Relaxed structures: AlP

In AlP, one P atom in 18 was replaced by Sn, Sb or Te. All runs used one cell of 36 atoms, in which the atoms and the lattice relaxed.

Sn substituting for P in AlP (P63/mmc), 1 in 18, relaxed in r2SCAN (VASP):
{"group": "R3m", "cell": {"a": 10.829, "c": 17.393}, "sites": [["Al", "9b", 0.0874, 0.5437, 0.7253], ["Al", "9b", 0.0893, 0.5446, 0.5502], ["Al", "9b", 0.108, 0.554, 0.2234], ["Al", "9b", 0.1094, 0.2188, 0.7215], ["Al", "9b", 0.1099, 0.2198, 0.2232], ["Al", "9b", 0.111, 0.5555, 0.0565], ["P", "3a", 0, 0, 0.3068], ["P", "3a", 0, 0, 0.6391], ["P", "9b", 0.2167, 0.1083, 0.1349], ["P", "9b", 0.2182, 0.1091, 0.4764], ["P", "9b", 0.2212, 0.4423, 0.4719], ["P", "18c", 0.0003, 0.3317, 0.3058], ["Sn", "3a", 0, 0, 0.9694]]}

Sn substituting for P in AlP (P63/mmc), 1 in 18, relaxed in PBEsol (VASP):
{"group": "R3m", "cell": {"a": 10.773, "c": 17.51}, "sites": [["Al", "9b", 0.0863, 0.5432, 0.7259], ["Al", "9b", 0.0883, 0.5442, 0.5492], ["Al", "9b", 0.1073, 0.5537, 0.2238], ["Al", "9b", 0.1094, 0.2188, 0.7214], ["Al", "9b", 0.1096, 0.2192, 0.2231], ["Al", "9b", 0.1111, 0.5555, 0.057], ["P", "3a", 0, 0, 0.3071], ["P", "3a", 0, 0, 0.6389], ["P", "9b", 0.2154, 0.1077, 0.1338], ["P", "9b", 0.2176, 0.1088, 0.4772], ["P", "9b", 0.2213, 0.4426, 0.4721], ["P", "18c", 0.0018, 0.3346, 0.9724], ["Sn", "3a", 0, 0, 0.9693]]}

Sb substituting for P in AlP (P63/mmc), 1 in 18, relaxed in r2SCAN (VASP):
{"group": "R3m", "cell": {"a": 10.868, "c": 17.247}, "sites": [["Al", "9b", 0.0908, 0.5454, 0.7243], ["Al", "9b", 0.0918, 0.5459, 0.5521], ["Al", "9b", 0.1084, 0.5542, 0.2232], ["Al", "9b", 0.11, 0.555, 0.0559], ["Al", "9b", 0.11, 0.2201, 0.722], ["Al", "9b", 0.1105, 0.221, 0.2232], ["P", "3a", 0, 0, 0.3064], ["P", "3a", 0, 0, 0.6393], ["P", "9b", 0.2187, 0.1094, 0.4755], ["P", "9b", 0.2188, 0.1094, 0.136], ["P", "9b", 0.2211, 0.4421, 0.4713], ["P", "18c", 0.0011, 0.3315, 0.3056], ["Sb", "3a", 0, 0, 0.9702]]}

Sb substituting for P in AlP (P63/mmc), 1 in 18, relaxed in PBEsol (VASP):
{"group": "R3m", "cell": {"a": 10.795, "c": 17.417}, "sites": [["Al", "9b", 0.0901, 0.5451, 0.725], ["Al", "9b", 0.0911, 0.5455, 0.551], ["Al", "9b", 0.1077, 0.5538, 0.2236], ["Al", "9b", 0.1101, 0.2202, 0.7217], ["Al", "9b", 0.1102, 0.2203, 0.223], ["Al", "9b", 0.1102, 0.5551, 0.0563], ["P", "3a", 0, 0, 0.3066], ["P", "3a", 0, 0, 0.6392], ["P", "9b", 0.2175, 0.1088, 0.1352], ["P", "9b", 0.2181, 0.109, 0.4762], ["P", "9b", 0.2213, 0.4426, 0.4715], ["P", "18c", 0.0005, 0.3314, 0.3056], ["Sb", "3a", 0, 0, 0.9699]]}

Te substituting for P in AlP (P63/mmc), 1 in 18, relaxed in r2SCAN (VASP):
{"group": "R3m", "cell": {"a": 10.841, "c": 17.349}, "sites": [["Al", "9b", 0.0895, 0.5447, 0.7265], ["Al", "9b", 0.0901, 0.545, 0.5497], ["Al", "9b", 0.1079, 0.5539, 0.2233], ["Al", "9b", 0.1097, 0.5549, 0.0564], ["Al", "9b", 0.1102, 0.2204, 0.7208], ["Al", "9b", 0.1102, 0.2204, 0.2242], ["P", "3a", 0, 0, 0.307], ["P", "3a", 0, 0, 0.6394], ["P", "9b", 0.2174, 0.1087, 0.1351], ["P", "9b", 0.2181, 0.109, 0.4765], ["P", "9b", 0.2212, 0.4424, 0.4712], ["P", "18c", 0.0031, 0.3354, 0.9721], ["Te", "3a", 0, 0, 0.9696]]}

Te substituting for P in AlP (P63/mmc), 1 in 18, relaxed in PBEsol (VASP):
{"group": "R3m", "cell": {"a": 10.808, "c": 17.386}, "sites": [["Al", "9b", 0.0889, 0.5445, 0.7261], ["Al", "9b", 0.0898, 0.5449, 0.5497], ["Al", "9b", 0.1074, 0.5537, 0.2236], ["Al", "9b", 0.1099, 0.555, 0.0566], ["Al", "9b", 0.11, 0.2201, 0.2239], ["Al", "9b", 0.1102, 0.2204, 0.7209], ["P", "3a", 0, 0, 0.3072], ["P", "3a", 0, 0, 0.6392], ["P", "9b", 0.2166, 0.1083, 0.1344], ["P", "9b", 0.2177, 0.1089, 0.4769], ["P", "9b", 0.2215, 0.443, 0.4715], ["P", "18c", 0.0029, 0.3356, 0.9721], ["Te", "3a", 0, 0, 0.9696]]}
